Relaxed crystal structures

Ba24In15SbP32 (P1), relaxed in r2SCAN:
{"group": "P1", "cell": {"a": 14.169, "b": 10.891, "c": 14.248, "alpha": 89.74, "beta": 89.87, "gamma": 89.75}, "sites": [["Ba", "1a", 0, 0.099, 0.125], ["Ba", "1a", 1.005, 0.1023, 0.6286], ["Ba", "1a", 1.0025, 0.8965, 0.377], ["Ba", "1a", 0.0048, 0.9032, 0.8779], ["Ba", "1a", 0.5054, 0.6011, 0.1329], ["Ba", "1a", 0.5066, 0.5953, 0.6289], ["Ba", "1a", 0.5096, 0.399, 0.3833], ["Ba", "1a", 0.5054, 0.4065, 0.8806], ["Ba", "1a", 0.1269, 0.3718, 0.2678], ["Ba", "1a", 0.1297, 0.3725, 0.7826], ["Ba", "1a", 0.8827, 0.3713, 0.4781], ["Ba", "1a", 0.88, 0.3733, 0.9817], ["Ba", "1a", 0.881, 0.6307, 0.2302], ["Ba", "1a", 0.8826, 0.6321, 0.7303], ["Ba", "1a", 0.1279, 0.6325, 0.025], ["Ba", "1a", 0.1318, 0.6236, 0.5262], ["Ba", "1a", 0.6282, 0.8735, 0.2799], ["Ba", "1a", 0.6292, 0.8724, 0.7753], ["Ba", "1a", 0.3844, 0.8796, 0.4892], ["Ba", "1a", 0.3829, 0.8725, 0.9829], ["Ba", "1a", 0.3825, 0.1296, 0.2343], ["Ba", "1a", 0.3876, 0.1355, 0.737], ["Ba", "1a", 0.6284, 0.1322, 0.0254], ["Ba", "1a", 0.635, 0.1323, 0.5356], ["Sb", "1a", 0.2125, 0.1082, 0.4519], ["In", "1a", 0.2101, 0.1244, 0.9623], ["In", "1a", 0.8012, 0.1236, 0.2959], ["In", "1a", 0.8025, 0.125, 0.7964], ["In", "1a", 0.7998, 0.879, 0.046], ["In", "1a", 0.8039, 0.8789, 0.5457], ["In", "1a", 0.2082, 0.8748, 0.2104], ["In", "1a", 0.2101, 0.8817, 0.7125], ["In", "1a", 0.7119, 0.6247, 0.4627], ["In", "1a", 0.7082, 0.6254, 0.9618], ["In", "1a", 0.3023, 0.6217, 0.3007], ["In", "1a", 0.3015, 0.6259, 0.7985], ["In", "1a", 0.3027, 0.3802, 0.0495], ["In", "1a", 0.3107, 0.3716, 0.5483], ["In", "1a", 0.7088, 0.38, 0.2115], ["In", "1a", 0.7115, 0.3814, 0.7131], ["P", "1a", 0.1315, 0.3109, 0.5076], ["P", "1a", 0.1237, 0.3271, 0.0193], ["P", "1a", 0.8877, 0.3263, 0.2382], ["P", "1a", 0.8907, 0.3279, 0.741], ["P", "1a", 0.8908, 0.6749, 0.491], ["P", "1a", 0.8874, 0.6768, 0.9901], ["P", "1a", 0.1234, 0.6727, 0.2669], ["P", "1a", 0.1228, 0.6784, 0.7671], ["P", "1a", 0.6213, 0.8277, 0.0171], ["P", "1a", 0.6249, 0.8259, 0.5194], ["P", "1a", 0.3862, 0.8275, 0.2451], ["P", "1a", 0.388, 0.8275, 0.7402], ["P", "1a", 0.42, 0.1883, 0.5123], ["P", "1a", 0.3881, 0.1767, 0.9941], ["P", "1a", 0.6233, 0.1769, 0.2653], ["P", "1a", 0.6249, 0.18, 0.7726], ["P", "1a", 0.1519, 0.0805, 0.2844], ["P", "1a", 0.1644, 0.0883, 0.7881], ["P", "1a", 0.8513, 0.0855, 0.4677], ["P", "1a", 0.8463, 0.0863, 0.9688], ["P", "1a", 0.845, 0.9157, 0.2189], ["P", "1a", 0.8472, 0.918, 0.7192], ["P", "1a", 0.1634, 0.917, 0.0377], ["P", "1a", 0.1533, 0.9109, 0.5387], ["P", "1a", 0.6652, 0.5875, 0.2896], ["P", "1a", 0.6643, 0.5881, 0.7887], ["P", "1a", 0.3482, 0.5866, 0.473], ["P", "1a", 0.3468, 0.5885, 0.9729], ["P", "1a", 0.3478, 0.4142, 0.2233], ["P", "1a", 0.3445, 0.4191, 0.7238], ["P", "1a", 0.6626, 0.4187, 0.039], ["P", "1a", 0.67, 0.4183, 0.5393]]}

Ba24In16P31Cl (P1), relaxed in r2SCAN:
{"group": "P1", "cell": {"a": 14.092, "b": 10.908, "c": 14.323, "alpha": 90.27, "beta": 91.31, "gamma": 90.39}, "sites": [["Ba", "1a", 0, 0.099, 0.125], ["Ba", "1a", -0.0057, 0.1152, 0.6255], ["Ba", "1a", 0.0021, 0.9099, 0.376], ["Ba", "1a", -0.0046, 0.9052, 0.874], ["Ba", "1a", 0.4992, 0.6037, 0.1222], ["Ba", "1a", 0.4941, 0.6002, 0.6223], ["Ba", "1a", 0.5033, 0.4011, 0.3732], ["Ba", "1a", 0.4935, 0.4024, 0.8696], ["Ba", "1a", 0.1264, 0.3752, 0.2606], ["Ba", "1a", 0.1194, 0.3791, 0.7875], ["Ba", "1a", 0.8573, 0.3832, 0.4565], ["Ba", "1a", 0.8728, 0.3743, 0.9816], ["Ba", "1a", 0.8767, 0.6372, 0.2245], ["Ba", "1a", 0.8732, 0.6282, 0.717], ["Ba", "1a", 0.1222, 0.6365, 0.0228], ["Ba", "1a", 0.1241, 0.6486, 0.5301], ["Ba", "1a", 0.6236, 0.8756, 0.2743], ["Ba", "1a", 0.622, 0.8726, 0.7712], ["Ba", "1a", 0.3766, 0.8705, 0.4731], ["Ba", "1a", 0.3748, 0.8747, 0.9729], ["Ba", "1a", 0.3797, 0.1311, 0.2293], ["Ba", "1a", 0.3717, 0.1321, 0.7149], ["Ba", "1a", 0.6202, 0.1326, 0.0194], ["Ba", "1a", 0.6265, 0.1333, 0.529], ["In", "1a", 0.2168, 0.1368, 0.4583], ["In", "1a", 0.2021, 0.1266, 0.9592], ["In", "1a", 0.797, 0.1271, 0.2868], ["In", "1a", 0.7923, 0.1242, 0.7958], ["In", "1a", 0.7941, 0.8803, 0.0427], ["In", "1a", 0.7966, 0.8864, 0.5379], ["In", "1a", 0.2034, 0.8832, 0.2083], ["In", "1a", 0.2003, 0.8869, 0.7108], ["In", "1a", 0.6996, 0.6312, 0.4594], ["In", "1a", 0.7009, 0.6262, 0.9549], ["In", "1a", 0.2961, 0.6245, 0.289], ["In", "1a", 0.2929, 0.6255, 0.7858], ["In", "1a", 0.297, 0.381, 0.0406], ["In", "1a", 0.2941, 0.3607, 0.5291], ["In", "1a", 0.7024, 0.3825, 0.2023], ["In", "1a", 0.7003, 0.3797, 0.7118], ["Cl", "1a", 0.0439, 0.3951, 0.5688], ["P", "1a", 0.1154, 0.3284, 0.0194], ["P", "1a", 0.8838, 0.33, 0.2298], ["P", "1a", 0.8767, 0.3261, 0.7499], ["P", "1a", 0.8811, 0.6858, 0.483], ["P", "1a", 0.8809, 0.6793, 0.9869], ["P", "1a", 0.1162, 0.6801, 0.2612], ["P", "1a", 0.1136, 0.6848, 0.764], ["P", "1a", 0.6143, 0.8279, 0.0114], ["P", "1a", 0.615, 0.8303, 0.5123], ["P", "1a", 0.3827, 0.8266, 0.2357], ["P", "1a", 0.3802, 0.8277, 0.7353], ["P", "1a", 0.4048, 0.1626, 0.4776], ["P", "1a", 0.3818, 0.1789, 0.9863], ["P", "1a", 0.619, 0.1804, 0.257], ["P", "1a", 0.612, 0.1767, 0.7636], ["P", "1a", 0.161, 0.0917, 0.287], ["P", "1a", 0.1544, 0.0932, 0.7861], ["P", "1a", 0.8433, 0.0938, 0.4608], ["P", "1a", 0.8391, 0.0857, 0.9674], ["P", "1a", 0.8417, 0.919, 0.2157], ["P", "1a", 0.8408, 0.922, 0.7115], ["P", "1a", 0.1574, 0.9203, 0.0348], ["P", "1a", 0.1619, 0.9339, 0.537], ["P", "1a", 0.6596, 0.5872, 0.2846], ["P", "1a", 0.6538, 0.5884, 0.7825], ["P", "1a", 0.3334, 0.5752, 0.4618], ["P", "1a", 0.3384, 0.5857, 0.9592], ["P", "1a", 0.3435, 0.4192, 0.2125], ["P", "1a", 0.3307, 0.4155, 0.7055], ["P", "1a", 0.6535, 0.4204, 0.0309], ["P", "1a", 0.6552, 0.4236, 0.538]]}

Ba24In15SbP32 (P1), relaxed in HSEsol:
{"group": "P1", "cell": {"a": 13.893, "b": 12.967, "c": 13.987, "alpha": 57.01, "beta": 90.02, "gamma": 90.36}, "sites": [["Ba", "1a", 0, 0.099, 0.0755], ["Ba", "1a", 0.0031, 0.0976, 0.5674], ["Ba", "1a", 0.9943, 0.8851, 0.4302], ["Ba", "1a", 0.9984, 0.9001, 0.9222], ["Ba", "1a", 0.4974, 0.5893, 0.83], ["Ba", "1a", 0.4956, 0.5922, 0.3271], ["Ba", "1a", 0.4932, 0.3935, 0.1793], ["Ba", "1a", 0.4975, 0.3946, 0.6759], ["Ba", "1a", 0.1201, 0.3667, 0.1082], ["Ba", "1a", 0.117, 0.3684, 0.5785], ["Ba", "1a", 0.8744, 0.3682, 0.2969], ["Ba", "1a", 0.8737, 0.3647, 0.7925], ["Ba", "1a", 0.8745, 0.6246, 0.9166], ["Ba", "1a", 0.8751, 0.6218, 0.4092], ["Ba", "1a", 0.1206, 0.6097, 0.7175], ["Ba", "1a", 0.1171, 0.6412, 0.2001], ["Ba", "1a", 0.6221, 0.8617, 0.3376], ["Ba", "1a", 0.6219, 0.8625, 0.8386], ["Ba", "1a", 0.3812, 0.8558, 0.5479], ["Ba", "1a", 0.3747, 0.8646, 0.0438], ["Ba", "1a", 0.375, 0.1234, 0.1635], ["Ba", "1a", 0.3768, 0.1253, 0.6655], ["Ba", "1a", 0.6213, 0.1231, 0.958], ["Ba", "1a", 0.6255, 0.1215, 0.4579], ["Sb", "1a", 0.1948, 0.0971, 0.4154], ["In", "1a", 0.2029, 0.12, 0.8918], ["In", "1a", 0.7948, 0.1155, 0.2317], ["In", "1a", 0.7954, 0.1157, 0.7315], ["In", "1a", 0.7935, 0.8732, 0.1019], ["In", "1a", 0.7952, 0.8704, 0.6055], ["In", "1a", 0.2033, 0.8695, 0.2724], ["In", "1a", 0.2033, 0.87, 0.7706], ["In", "1a", 0.6989, 0.6163, 0.1491], ["In", "1a", 0.7014, 0.6148, 0.6492], ["In", "1a", 0.2935, 0.6172, 0.9817], ["In", "1a", 0.294, 0.6137, 0.4843], ["In", "1a", 0.2939, 0.3687, 0.857], ["In", "1a", 0.2779, 0.3776, 0.3535], ["In", "1a", 0.7008, 0.3709, 0.0231], ["In", "1a", 0.7, 0.3697, 0.5225], ["P", "1a", 0.0944, 0.3615, 0.3487], ["P", "1a", 0.1144, 0.3168, 0.849], ["P", "1a", 0.8813, 0.3197, 0.0756], ["P", "1a", 0.8797, 0.3178, 0.5741], ["P", "1a", 0.8782, 0.6733, 0.1456], ["P", "1a", 0.8808, 0.6675, 0.6534], ["P", "1a", 0.115, 0.6704, 0.4282], ["P", "1a", 0.1136, 0.6705, 0.9273], ["P", "1a", 0.6132, 0.819, 0.1022], ["P", "1a", 0.6157, 0.8169, 0.6035], ["P", "1a", 0.3821, 0.8174, 0.3258], ["P", "1a", 0.3829, 0.8186, 0.8248], ["P", "1a", 0.3678, 0.1674, 0.4007], ["P", "1a", 0.3827, 0.1696, 0.8999], ["P", "1a", 0.6136, 0.1672, 0.1813], ["P", "1a", 0.6143, 0.1659, 0.6796], ["P", "1a", 0.1583, 0.0732, 0.2521], ["P", "1a", 0.1577, 0.0791, 0.7372], ["P", "1a", 0.8419, 0.0773, 0.4242], ["P", "1a", 0.8411, 0.0807, 0.9243], ["P", "1a", 0.8405, 0.909, 0.2583], ["P", "1a", 0.8421, 0.9103, 0.7584], ["P", "1a", 0.1564, 0.9188, 0.0745], ["P", "1a", 0.1643, 0.884, 0.5847], ["P", "1a", 0.6535, 0.5768, 0.995], ["P", "1a", 0.6569, 0.5779, 0.4928], ["P", "1a", 0.3382, 0.5794, 0.1746], ["P", "1a", 0.3411, 0.5755, 0.6773], ["P", "1a", 0.3355, 0.4073, 0.0129], ["P", "1a", 0.3393, 0.4079, 0.5099], ["P", "1a", 0.6547, 0.4074, 0.8299], ["P", "1a", 0.6523, 0.408, 0.3295]]}

Ba24In15SbP32 (P1), relaxed in HSEsol:
{"group": "P1", "cell": {"a": 11.271, "b": 10.851, "c": 28.073, "alpha": 89.42, "beta": 51.21, "gamma": 61.05}, "sites": [["Ba", "1a", 0.003, 0.098, 0.0617], ["Ba", "1a", 0.0097, 0.1009, 0.3083], ["Ba", "1a", 0.9942, 0.9021, 0.189], ["Ba", "1a", -0.0002, 0.9049, 0.4371], ["Ba", "1a", 0.2443, 0.2441, 0.0866], ["Ba", "1a", 0.2421, 0.2579, 0.3241], ["Ba", "1a", 0.249, 0.4967, 0.9491], ["Ba", "1a", 0.2381, 0.5224, 0.2018], ["Ba", "1a", 0.7629, 0.4856, 0.0476], ["Ba", "1a", 0.7535, 0.5012, 0.3049], ["Ba", "1a", 0.7587, 0.7465, 0.922], ["Ba", "1a", 0.7562, 0.7554, 0.1767], ["Ba", "1a", -0.003, 0.1012, 0.5636], ["Ba", "1a", -0.0028, 0.0942, 0.813], ["Ba", "1a", -0.0024, 0.8995, 0.6879], ["Ba", "1a", -0.0099, 0.9027, 0.9409], ["Ba", "1a", 0.2469, 0.2459, 0.5732], ["Ba", "1a", 0.244, 0.2425, 0.823], ["Ba", "1a", 0.2478, 0.5094, 0.4482], ["Ba", "1a", 0.2462, 0.5034, 0.6982], ["Ba", "1a", 0.7521, 0.4936, 0.5505], ["Ba", "1a", 0.7528, 0.4893, 0.8001], ["Ba", "1a", 0.7557, 0.7534, 0.4247], ["Ba", "1a", 0.7523, 0.7507, 0.675], ["Sb", "1a", 0.3987, 0.9164, 0.1281], ["In", "1a", 0.4026, 0.9257, 0.3786], ["In", "1a", 0.4088, 0.6627, 0.9997], ["In", "1a", 0.4162, 0.676, 0.2521], ["In", "1a", 0.5919, 0.3225, 0.9985], ["In", "1a", 0.5974, 0.3277, 0.2468], ["In", "1a", 0.5894, 0.0774, 0.8741], ["In", "1a", 0.5639, 0.1023, 0.133], ["In", "1a", 0.4057, 0.9176, 0.6276], ["In", "1a", 0.4059, 0.9143, 0.8763], ["In", "1a", 0.4039, 0.6761, 0.5036], ["In", "1a", 0.4027, 0.6718, 0.7535], ["In", "1a", 0.5923, 0.3259, 0.4975], ["In", "1a", 0.5889, 0.3235, 0.7488], ["In", "1a", 0.5901, 0.0874, 0.3734], ["In", "1a", 0.5924, 0.0798, 0.6225], ["P", "1a", 0.1956, 0.269, 0.2214], ["P", "1a", 0.2331, 0.2025, 0.946], ["P", "1a", 0.2303, 0.5539, 0.0744], ["P", "1a", 0.2385, 0.565, 0.3232], ["P", "1a", 0.7682, 0.4355, 0.9249], ["P", "1a", 0.7754, 0.4411, 0.1745], ["P", "1a", 0.7446, 0.8042, 0.0577], ["P", "1a", 0.7614, 0.8005, 0.3032], ["P", "1a", 0.3275, 0.9089, 0.0594], ["P", "1a", 0.3178, 0.9319, 0.3122], ["P", "1a", 0.3106, 0.7533, 0.9384], ["P", "1a", 0.3321, 0.7464, 0.1832], ["P", "1a", 0.6833, 0.2425, 0.0627], ["P", "1a", 0.6898, 0.2442, 0.3104], ["P", "1a", 0.6746, 0.072, 0.9403], ["P", "1a", 0.6867, 0.075, 0.1871], ["P", "1a", 0.2295, 0.2135, 0.45], ["P", "1a", 0.2318, 0.2059, 0.6985], ["P", "1a", 0.2302, 0.5582, 0.5743], ["P", "1a", 0.2279, 0.5558, 0.8256], ["P", "1a", 0.7627, 0.4439, 0.4277], ["P", "1a", 0.7628, 0.4404, 0.6777], ["P", "1a", 0.7662, 0.7917, 0.5515], ["P", "1a", 0.7647, 0.7889, 0.8023], ["P", "1a", 0.3153, 0.9272, 0.5632], ["P", "1a", 0.3124, 0.9234, 0.8133], ["P", "1a", 0.3105, 0.7633, 0.44], ["P", "1a", 0.3131, 0.755, 0.6887], ["P", "1a", 0.6833, 0.2428, 0.562], ["P", "1a", 0.6825, 0.2392, 0.8125], ["P", "1a", 0.6867, 0.0737, 0.4358], ["P", "1a", 0.6818, 0.0711, 0.6875]]}

Ba24In15BiP32 (P1), relaxed in HSEsol:
{"group": "P1", "cell": {"a": 13.912, "b": 12.939, "c": 14.021, "alpha": 57.07, "beta": 90, "gamma": 90.1}, "sites": [["Ba", "1a", 0, 0.099, 0.0755], ["Ba", "1a", -0.0027, 0.0962, 0.5768], ["Ba", "1a", 0.9986, 0.8904, 0.429], ["Ba", "1a", 0.9993, 0.901, 0.9244], ["Ba", "1a", 0.4992, 0.5932, 0.8302], ["Ba", "1a", 0.4986, 0.5961, 0.3279], ["Ba", "1a", 0.498, 0.3984, 0.1779], ["Ba", "1a", 0.4994, 0.3986, 0.6766], ["Ba", "1a", 0.1206, 0.3702, 0.0952], ["Ba", "1a", 0.1206, 0.3704, 0.5802], ["Ba", "1a", 0.8778, 0.37, 0.2957], ["Ba", "1a", 0.8757, 0.3676, 0.7934], ["Ba", "1a", 0.876, 0.6276, 0.9163], ["Ba", "1a", 0.8762, 0.6255, 0.4113], ["Ba", "1a", 0.1209, 0.6156, 0.7166], ["Ba", "1a", 0.1205, 0.6396, 0.2019], ["Ba", "1a", 0.6233, 0.8665, 0.3387], ["Ba", "1a", 0.6222, 0.8662, 0.8388], ["Ba", "1a", 0.3799, 0.8604, 0.5501], ["Ba", "1a", 0.3769, 0.8684, 0.0439], ["Ba", "1a", 0.3774, 0.1265, 0.1649], ["Ba", "1a", 0.3784, 0.1278, 0.6665], ["Ba", "1a", 0.6224, 0.127, 0.9589], ["Ba", "1a", 0.6257, 0.1271, 0.4585], ["Bi", "1a", 0.1977, 0.1169, 0.4078], ["In", "1a", 0.2039, 0.1223, 0.8938], ["In", "1a", 0.7966, 0.1189, 0.2323], ["In", "1a", 0.7949, 0.1192, 0.7334], ["In", "1a", 0.795, 0.8759, 0.1037], ["In", "1a", 0.7965, 0.8742, 0.6051], ["In", "1a", 0.2043, 0.8731, 0.2706], ["In", "1a", 0.2037, 0.8721, 0.7722], ["In", "1a", 0.702, 0.6202, 0.1488], ["In", "1a", 0.703, 0.6187, 0.6495], ["In", "1a", 0.2953, 0.6194, 0.9834], ["In", "1a", 0.2957, 0.6183, 0.4847], ["In", "1a", 0.2956, 0.3727, 0.8572], ["In", "1a", 0.2886, 0.3816, 0.3537], ["In", "1a", 0.7031, 0.3745, 0.0222], ["In", "1a", 0.7021, 0.3741, 0.522], ["P", "1a", 0.1034, 0.3545, 0.3484], ["P", "1a", 0.116, 0.3208, 0.8511], ["P", "1a", 0.8829, 0.3223, 0.0758], ["P", "1a", 0.8814, 0.3204, 0.5763], ["P", "1a", 0.8812, 0.6755, 0.1473], ["P", "1a", 0.8823, 0.671, 0.6527], ["P", "1a", 0.1168, 0.6731, 0.427], ["P", "1a", 0.1152, 0.6719, 0.9303], ["P", "1a", 0.6152, 0.8227, 0.1027], ["P", "1a", 0.6168, 0.8213, 0.6037], ["P", "1a", 0.3831, 0.8213, 0.3271], ["P", "1a", 0.3835, 0.8211, 0.8262], ["P", "1a", 0.3842, 0.1747, 0.4021], ["P", "1a", 0.3837, 0.1727, 0.9004], ["P", "1a", 0.6163, 0.1717, 0.1795], ["P", "1a", 0.6154, 0.1712, 0.6789], ["P", "1a", 0.1583, 0.0797, 0.244], ["P", "1a", 0.1584, 0.0821, 0.7391], ["P", "1a", 0.8439, 0.081, 0.4245], ["P", "1a", 0.8414, 0.0832, 0.9252], ["P", "1a", 0.8419, 0.9117, 0.2597], ["P", "1a", 0.8413, 0.9126, 0.7601], ["P", "1a", 0.1583, 0.9184, 0.0744], ["P", "1a", 0.1588, 0.8919, 0.587], ["P", "1a", 0.6567, 0.5816, 0.9942], ["P", "1a", 0.658, 0.5819, 0.4935], ["P", "1a", 0.342, 0.5843, 0.1746], ["P", "1a", 0.3416, 0.5799, 0.678], ["P", "1a", 0.339, 0.4106, 0.013], ["P", "1a", 0.342, 0.4121, 0.5112], ["P", "1a", 0.657, 0.4114, 0.8295], ["P", "1a", 0.6568, 0.4126, 0.3287]]}

Ba24In15SbP32 (P1), relaxed in HSEsol:
{"group": "P1", "cell": {"a": 11.255, "b": 21.742, "c": 13.991, "alpha": 89.59, "beta": 51.86, "gamma": 118.88}, "sites": [["Ba", "1a", 0.004, 0.0515, 0.124], ["Ba", "1a", 0.0097, 0.0537, 0.6118], ["Ba", "1a", 0.9918, 0.9434, 0.3777], ["Ba", "1a", 0.0017, 0.9517, 0.871], ["Ba", "1a", 0.2448, 0.247, 0.1684], ["Ba", "1a", 0.2379, 0.2469, 0.6447], ["Ba", "1a", 0.2474, 0.3755, 0.8982], ["Ba", "1a", 0.2372, 0.3829, 0.4035], ["Ba", "1a", 0.7647, 0.1229, 0.0925], ["Ba", "1a", 0.754, 0.1257, 0.6055], ["Ba", "1a", 0.7545, 0.2532, 0.8455], ["Ba", "1a", 0.7564, 0.2555, 0.3534], ["Ba", "1a", -0.0074, 0.5475, 0.127], ["Ba", "1a", -0.0024, 0.5499, 0.6258], ["Ba", "1a", -0.0038, 0.4523, 0.3763], ["Ba", "1a", -0.0122, 0.4477, 0.8825], ["Ba", "1a", 0.2445, 0.7455, 0.1442], ["Ba", "1a", 0.245, 0.7463, 0.6497], ["Ba", "1a", 0.2478, 0.8772, 0.8937], ["Ba", "1a", 0.246, 0.8701, 0.3957], ["Ba", "1a", 0.7496, 0.6231, 0.1023], ["Ba", "1a", 0.7479, 0.6226, 0.6028], ["Ba", "1a", 0.7556, 0.7544, 0.8499], ["Ba", "1a", 0.7483, 0.7513, 0.3492], ["Sb", "1a", 0.3926, 0.15, 0.2663], ["In", "1a", 0.4042, 0.163, 0.7511], ["In", "1a", 0.4067, 0.0372, 0.0026], ["In", "1a", 0.4132, 0.0414, 0.5005], ["In", "1a", 0.5891, 0.4592, 0.9959], ["In", "1a", 0.5875, 0.4583, 0.4976], ["In", "1a", 0.5868, 0.3359, 0.7479], ["In", "1a", 0.5583, 0.3317, 0.2644], ["In", "1a", 0.4079, 0.665, 0.2512], ["In", "1a", 0.402, 0.6616, 0.7577], ["In", "1a", 0.4044, 0.5404, 0.0049], ["In", "1a", 0.4015, 0.5405, 0.5096], ["In", "1a", 0.5943, 0.9582, 0.9932], ["In", "1a", 0.5954, 0.9598, 0.492], ["In", "1a", 0.5908, 0.8366, 0.7453], ["In", "1a", 0.5961, 0.837, 0.2419], ["P", "1a", 0.192, 0.2318, 0.4358], ["P", "1a", 0.2301, 0.2193, 0.8945], ["P", "1a", 0.2312, 0.8926, 0.1456], ["P", "1a", 0.2354, 0.8961, 0.6441], ["P", "1a", 0.7642, 0.1019, 0.8517], ["P", "1a", 0.772, 0.1058, 0.3504], ["P", "1a", 0.7373, 0.2715, 0.1173], ["P", "1a", 0.761, 0.2803, 0.6036], ["P", "1a", 0.3216, 0.1184, 0.1268], ["P", "1a", 0.3175, 0.1218, 0.6189], ["P", "1a", 0.3108, 0.0363, 0.8779], ["P", "1a", 0.332, 0.0288, 0.3619], ["P", "1a", 0.6775, 0.4626, 0.1262], ["P", "1a", 0.6808, 0.4637, 0.6257], ["P", "1a", 0.6757, 0.3763, 0.8783], ["P", "1a", 0.6801, 0.3782, 0.3752], ["P", "1a", 0.2335, 0.7206, 0.3934], ["P", "1a", 0.2305, 0.7202, 0.8975], ["P", "1a", 0.2291, 0.3955, 0.1488], ["P", "1a", 0.2277, 0.3967, 0.6546], ["P", "1a", 0.7648, 0.6044, 0.8518], ["P", "1a", 0.7618, 0.6034, 0.3538], ["P", "1a", 0.7694, 0.7802, 0.099], ["P", "1a", 0.7622, 0.7775, 0.6061], ["P", "1a", 0.316, 0.622, 0.1231], ["P", "1a", 0.31, 0.6207, 0.6297], ["P", "1a", 0.3079, 0.5338, 0.8794], ["P", "1a", 0.3147, 0.5406, 0.3775], ["P", "1a", 0.6887, 0.9635, 0.1208], ["P", "1a", 0.6879, 0.9638, 0.6191], ["P", "1a", 0.6871, 0.8793, 0.8701], ["P", "1a", 0.6831, 0.8777, 0.373]]}

Ba24AuIn16P31 (P1), relaxed in r2SCAN:
{"group": "P1", "cell": {"a": 14.114, "b": 10.917, "c": 14.242, "alpha": 90.1, "beta": 90.77, "gamma": 90.54}, "sites": [["Ba", "1a", 0, 0.099, 0.125], ["Ba", "1a", -0.0046, 0.107, 0.6215], ["Ba", "1a", -0.0006, 0.9044, 0.3751], ["Ba", "1a", -0.0037, 0.9023, 0.8741], ["Ba", "1a", 0.4977, 0.5991, 0.1231], ["Ba", "1a", 0.4939, 0.5968, 0.6231], ["Ba", "1a", 0.5009, 0.3978, 0.3725], ["Ba", "1a", 0.495, 0.3997, 0.8711], ["Ba", "1a", 0.1216, 0.3727, 0.2733], ["Ba", "1a", 0.1173, 0.3716, 0.7825], ["Ba", "1a", 0.8622, 0.3776, 0.4647], ["Ba", "1a", 0.8724, 0.3718, 0.9798], ["Ba", "1a", 0.8751, 0.633, 0.2257], ["Ba", "1a", 0.873, 0.6293, 0.7227], ["Ba", "1a", 0.1216, 0.6308, 0.0228], ["Ba", "1a", 0.118, 0.6369, 0.5278], ["Ba", "1a", 0.6222, 0.8719, 0.2729], ["Ba", "1a", 0.6217, 0.8698, 0.7701], ["Ba", "1a", 0.3761, 0.8632, 0.4757], ["Ba", "1a", 0.3743, 0.8704, 0.976], ["Ba", "1a", 0.3772, 0.1284, 0.229], ["Ba", "1a", 0.3732, 0.1273, 0.7219], ["Ba", "1a", 0.6206, 0.1295, 0.0189], ["Ba", "1a", 0.6245, 0.1291, 0.5256], ["In", "1a", 0.2149, 0.125, 0.4608], ["In", "1a", 0.2017, 0.1223, 0.9571], ["In", "1a", 0.7953, 0.1241, 0.2869], ["In", "1a", 0.7944, 0.1231, 0.7926], ["In", "1a", 0.7938, 0.8782, 0.0413], ["In", "1a", 0.7942, 0.8811, 0.5381], ["In", "1a", 0.2018, 0.8797, 0.209], ["In", "1a", 0.2001, 0.8792, 0.7091], ["In", "1a", 0.6987, 0.6252, 0.4588], ["In", "1a", 0.7003, 0.6233, 0.9554], ["In", "1a", 0.2937, 0.6207, 0.2895], ["In", "1a", 0.2921, 0.6211, 0.788], ["In", "1a", 0.2949, 0.3766, 0.041], ["In", "1a", 0.298, 0.3563, 0.5348], ["In", "1a", 0.7014, 0.3791, 0.2036], ["In", "1a", 0.7009, 0.3776, 0.7089], ["Au", "1a", 0.0956, 0.3398, 0.5094], ["P", "1a", 0.1147, 0.3242, 0.0149], ["P", "1a", 0.8815, 0.3272, 0.2299], ["P", "1a", 0.88, 0.326, 0.7397], ["P", "1a", 0.8789, 0.6805, 0.4848], ["P", "1a", 0.8799, 0.6765, 0.9855], ["P", "1a", 0.1146, 0.677, 0.2619], ["P", "1a", 0.1131, 0.6768, 0.765], ["P", "1a", 0.6141, 0.825, 0.0114], ["P", "1a", 0.6135, 0.8252, 0.5129], ["P", "1a", 0.3808, 0.8233, 0.2359], ["P", "1a", 0.3797, 0.8235, 0.7357], ["P", "1a", 0.4001, 0.1586, 0.4802], ["P", "1a", 0.381, 0.1749, 0.9853], ["P", "1a", 0.6169, 0.1762, 0.2581], ["P", "1a", 0.6143, 0.1743, 0.7637], ["P", "1a", 0.1591, 0.0881, 0.2879], ["P", "1a", 0.1546, 0.0868, 0.7833], ["P", "1a", 0.8407, 0.0878, 0.4608], ["P", "1a", 0.84, 0.0849, 0.9657], ["P", "1a", 0.8404, 0.9162, 0.2145], ["P", "1a", 0.841, 0.9195, 0.7117], ["P", "1a", 0.1562, 0.9166, 0.0349], ["P", "1a", 0.1599, 0.9202, 0.5351], ["P", "1a", 0.6573, 0.5847, 0.2837], ["P", "1a", 0.6546, 0.5852, 0.7821], ["P", "1a", 0.3319, 0.5706, 0.4632], ["P", "1a", 0.3389, 0.5823, 0.9612], ["P", "1a", 0.3396, 0.4145, 0.2139], ["P", "1a", 0.3319, 0.4107, 0.71], ["P", "1a", 0.6533, 0.4167, 0.0313], ["P", "1a", 0.6518, 0.4181, 0.5365]]}
